Relaxed surfaces of NbTi5C5 (Cm)

Miller indices refer to the conventional cell with roughly a = 5.3 Å, b = 9.2 Å, c = 5.3 Å, beta = 109.5°. A slab's termination, or an adsorbate's site, needn't be the most stable one. Unless it was free, the lattice is the bulk crystal's, which may come from another functional.

A (131) slab (25 C, 5 Nb and 25 Ti atoms), relaxed in r2SCAN with the first 11 atoms held:
55
Lattice="6.8893 0 0 2.7346 8.2796 0 0 0 23.6993" pbc="T T F"
Nb 5.827 0.247 11.848
C 3.776 1.044 11.846
Ti 1.809 1.668 11.814
C 2.406 3.799 11.831
Ti 7.269 4.607 11.849
Ti 3.129 5.894 11.751
C 7.911 6.554 11.849
C 3.795 7.929 11.846
Ti 4.395 3.173 11.875
C 5.157 5.176 11.87
Ti 5.801 7.229 11.948
C 3.812 1.044 7.415
C 5.162 5.174 7.425
C 7.935 6.54 7.441
C 6.57 2.441 7.47
Ti 5.912 7.248 7.5
C 3.82 7.927 7.493
Ti 5.831 0.323 7.598
Nb 1.737 1.59 7.593
Ti 4.614 3.056 7.555
Ti 7.141 4.582 7.587
Ti 3.169 5.996 7.596
C 1.745 1.711 9.649
Ti 6.579 2.436 9.602
C 5.853 0.346 9.651
Ti 3.87 1.144 9.695
C 4.5 3.1 9.662
C 7.256 4.49 9.653
Nb 5.154 5.096 9.7
C 3.097 5.887 9.658
Ti 7.992 6.521 9.651
Ti 3.689 7.991 9.717
Ti 2.377 3.795 9.76
Ti 3.825 1.063 13.937
C 1.699 1.726 14.031
C 4.476 3.105 14.042
Nb 2.343 3.722 14.002
C 7.205 4.491 14.018
Ti 5.242 5.116 13.973
Ti 7.843 6.59 14.036
C 5.813 7.234 14.041
Ti 3.789 8.054 13.995
C 5.859 0.329 14.064
Ti 6.501 2.412 14.105
Ti 5.953 0.268 16.104
Ti 1.585 1.792 16.141
Ti 4.474 3.242 16.099
Ti 7.253 4.505 16.097
Nb 5.756 7.123 16.101
C 6.516 2.4 16.215
C 5.118 5.179 16.206
Ti 3.02 5.844 16.192
C 2.408 3.774 16.287
C 7.9 6.569 16.27
C 3.761 7.938 16.257

A (10-1) slab (25 C, 5 Nb and 25 Ti atoms), relaxed in r2SCAN with the first 11 atoms held:
55
Lattice="6.1552 0 0 0 9.2701 0 0 0 23.7316" pbc="T T F"
Ti 4.636 0 11.75
Ti 1.508 3.002 11.839
Ti 1.508 6.268 11.839
C 0.005 1.556 11.875
C 3.11 1.562 11.878
Ti 4.681 2.995 11.906
C 0.02 4.635 11.88
Ti 4.681 6.275 11.906
C 0.005 7.714 11.875
C 3.11 7.708 11.878
Nb 1.557 0 11.982
Ti 1.531 0 7.534
C 0.025 1.58 7.46
C 3.07 1.552 7.497
C 3.101 4.635 7.484
C 0.025 7.691 7.46
C 3.07 7.718 7.497
Ti 1.614 2.971 7.622
Ti 4.546 2.997 7.585
Ti 1.614 6.299 7.622
Ti 4.546 6.273 7.585
Nb 4.641 0 7.651
Ti 3.09 4.635 9.574
C 4.633 0 9.699
Ti 6.123 1.611 9.689
C 1.564 3.063 9.681
C 4.613 3.076 9.684
C 1.564 6.207 9.681
C 4.613 6.194 9.684
Ti 6.123 7.659 9.689
Ti 3.14 1.624 9.751
Nb 0.016 4.635 9.792
Ti 3.14 7.646 9.751
Ti 0.025 4.635 13.94
Ti 3.05 1.617 13.998
Ti 3.05 7.653 13.998
C 1.561 0 14.053
Ti 0.071 1.609 14.063
C 1.55 3.078 14.062
C 4.655 3.068 14.067
C 1.55 6.192 14.062
C 4.655 6.202 14.067
Ti 0.071 7.661 14.063
Nb 3.099 4.635 14.151
Ti 1.561 0 16.1
Nb 4.674 0 16.145
Ti 4.581 2.962 16.122
Ti 4.581 6.308 16.122
Ti 1.63 2.978 16.16
Ti 1.63 6.292 16.16
C 3.102 1.549 16.256
C 0.031 1.575 16.3
C 3.092 4.635 16.252
C 0.031 7.695 16.3
C 3.102 7.722 16.256
